Relaxed structures: Fm-3m Pt(111) on Im-3m Na(111)

13 cells of Pt(111) on 3 of Na(111), with [3-41] along [1-21]; the film is strained by +2.1% and +2.1% in the plane and −2.6% along its normal. The learned potential PET-MAD placed the film on the substrate, for up to three pairs of terminations. DFT then relaxed up to 6 Å on each side of the interface, with the rest of the substrate held and the rest of the film rigid, and the same atoms of each slab alone.

The interface (Na30Pt78), relaxed in r2SCAN+rVV10:
108
Lattice="0 10.2471 0 -8.8743 -5.1236 0 0 0 36" pbc="T T F"
Na -5.908 0.001 6.529
Na -8.866 5.125 6.529
Na -2.95 5.125 6.529
Na -5.917 -3.412 7.718
Na -2.959 1.712 7.718
Na -0.001 6.835 7.718
Na -2.96 -1.707 8.7
Na -5.918 3.417 8.7
Na -0.002 3.417 8.7
Na -5.919 -0.001 10.004
Na -0.003 -0.001 10.004
Na -2.961 5.123 10.004
Na -5.919 -3.417 11.253
Na -2.961 1.707 11.253
Na -0.003 6.83 11.253
Na -2.898 -1.633 12.419
Na -5.882 3.338 12.481
Na -0.097 3.414 12.466
Na -5.929 -0.178 13.236
Na -8.808 5.115 13.208
Na -3.028 5.285 13.222
Na -7.729 -3.495 16.034
Na -4.58 -2.191 15.969
Na -7.995 -0.328 16.035
Na -2.118 0.379 15.974
Na -5.338 1.613 16.049
Na -2.064 3.498 16.023
Na -1.624 6.896 16.011
Na -7.949 3.45 16.05
Na -4.989 4.854 16.051
Pt -7.725 -2.093 18.433
Pt -7 0.654 18.434
Pt -1.508 2.115 18.403
Pt -6.304 3.371 18.381
Pt -3.593 4.105 18.419
Pt -0.908 4.925 18.37
Pt -8.434 5.27 18.372
Pt -5.737 6.18 18.389
Pt -3.024 6.846 18.411
Pt -0.226 7.64 18.436
Pt -5.021 -1.314 18.487
Pt -2.28 -0.697 18.459
Pt -4.188 1.361 18.471
Pt -5.214 4.564 20.647
Pt -7.299 -3.744 20.652
Pt -6.595 -0.948 20.698
Pt -3.831 -0.204 20.707
Pt -1.111 0.551 20.666
Pt -8.619 0.982 20.673
Pt -5.854 1.814 20.668
Pt -3.118 2.572 20.684
Pt -0.435 3.36 20.668
Pt -7.931 3.736 20.653
Pt -2.486 5.315 20.669
Pt -4.569 7.295 20.675
Pt -1.811 8.025 20.682
Pt -8.862 -3.359 22.862
Pt -6.139 -2.563 22.865
Pt -3.394 -1.787 22.87
Pt -8.171 -0.589 22.873
Pt -5.434 0.21 22.87
Pt -2.7 0.982 22.871
Pt -7.473 2.172 22.86
Pt -4.745 2.973 22.861
Pt -2.018 3.747 22.87
Pt -6.808 4.929 22.853
Pt -4.079 5.719 22.862
Pt -1.337 6.492 22.869
Pt -0.658 9.244 22.862
Pt -7.71 -2.168 25.037
Pt -4.979 -1.38 25.037
Pt -2.249 -0.592 25.037
Pt -7.027 0.59 25.037
Pt -4.297 1.379 25.037
Pt -1.566 2.167 25.037
Pt -6.345 3.349 25.037
Pt -3.614 4.138 25.037
Pt -0.884 4.926 25.037
Pt -8.393 5.32 25.037
Pt -5.662 6.108 25.037
Pt -2.932 6.896 25.037
Pt -0.201 7.685 25.037
Pt -7.258 -3.746 27.226
Pt -6.576 -0.987 27.226
Pt -3.845 -0.199 27.226
Pt -1.115 0.589 27.226
Pt -8.624 0.984 27.226
Pt -5.893 1.772 27.226
Pt -3.163 2.56 27.226
Pt -0.432 3.348 27.226
Pt -7.941 3.742 27.226
Pt -5.21 4.531 27.226
Pt -2.48 5.319 27.226
Pt -4.528 7.29 27.226
Pt -1.797 8.078 27.226
Pt -8.857 -3.353 29.453
Pt -6.126 -2.565 29.453
Pt -3.396 -1.776 29.453
Pt -8.174 -0.594 29.453
Pt -5.444 0.194 29.453
Pt -2.713 0.982 29.453
Pt -7.491 2.165 29.453
Pt -4.761 2.953 29.453
Pt -2.03 3.741 29.453
Pt -6.809 4.924 29.453
Pt -4.078 5.712 29.453
Pt -1.348 6.5 29.453
Pt -0.665 9.259 29.453

The strained slab of Fm-3m Pt(111) alone (Pt78), relaxed in r2SCAN+rVV10:
78
Lattice="0 10.2471 0 -8.8743 -5.1236 0 0 0 25.6" pbc="T T F"
Pt -7.733 -2.193 7.314
Pt -5.002 -1.404 7.314
Pt -2.272 -0.616 7.314
Pt -7.05 0.566 7.314
Pt -4.32 1.355 7.314
Pt -1.589 2.143 7.314
Pt -6.367 3.325 7.314
Pt -3.637 4.113 7.314
Pt -0.906 4.902 7.314
Pt -8.415 5.296 7.314
Pt -5.685 6.084 7.314
Pt -2.954 6.872 7.314
Pt -0.224 7.66 7.314
Pt -7.272 -3.76 9.542
Pt -6.589 -1.002 9.542
Pt -3.859 -0.213 9.542
Pt -1.128 0.575 9.542
Pt -8.637 0.969 9.542
Pt -5.907 1.757 9.542
Pt -3.176 2.545 9.542
Pt -0.446 3.334 9.542
Pt -7.955 3.728 9.542
Pt -5.224 4.516 9.542
Pt -2.494 5.304 9.542
Pt -4.542 7.275 9.542
Pt -1.811 8.063 9.542
Pt -8.854 -3.365 11.719
Pt -6.123 -2.576 11.719
Pt -3.392 -1.788 11.719
Pt -8.171 -0.606 11.719
Pt -5.44 0.182 11.719
Pt -2.71 0.971 11.719
Pt -7.488 2.153 11.719
Pt -4.758 2.941 11.719
Pt -2.027 3.73 11.719
Pt -6.806 4.912 11.719
Pt -4.075 5.7 11.719
Pt -1.345 6.488 11.719
Pt -0.662 9.247 11.719
Pt -7.711 -2.182 13.895
Pt -4.98 -1.393 13.895
Pt -2.249 -0.605 13.895
Pt -7.028 0.577 13.895
Pt -4.297 1.365 13.895
Pt -1.567 2.154 13.895
Pt -6.345 3.336 13.895
Pt -3.615 4.124 13.895
Pt -0.884 4.912 13.895
Pt -8.393 5.307 13.895
Pt -5.663 6.095 13.895
Pt -2.932 6.883 13.895
Pt -0.202 7.671 13.895
Pt -7.259 -3.759 16.083
Pt -6.576 -1 16.083
Pt -3.846 -0.212 16.083
Pt -1.115 0.576 16.083
Pt -8.624 0.97 16.083
Pt -5.894 1.759 16.083
Pt -3.163 2.547 16.083
Pt -0.433 3.335 16.083
Pt -7.942 3.729 16.083
Pt -5.211 4.517 16.083
Pt -2.481 5.306 16.083
Pt -4.529 7.276 16.083
Pt -1.798 8.064 16.083
Pt -8.857 -3.366 18.311
Pt -6.127 -2.578 18.311
Pt -3.396 -1.79 18.311
Pt -8.175 -0.607 18.311
Pt -5.444 0.181 18.311
Pt -2.714 0.969 18.311
Pt -7.492 2.152 18.311
Pt -4.761 2.94 18.311
Pt -2.031 3.728 18.311
Pt -6.809 4.91 18.311
Pt -4.079 5.699 18.311
Pt -1.348 6.487 18.311
Pt -0.666 9.246 18.311
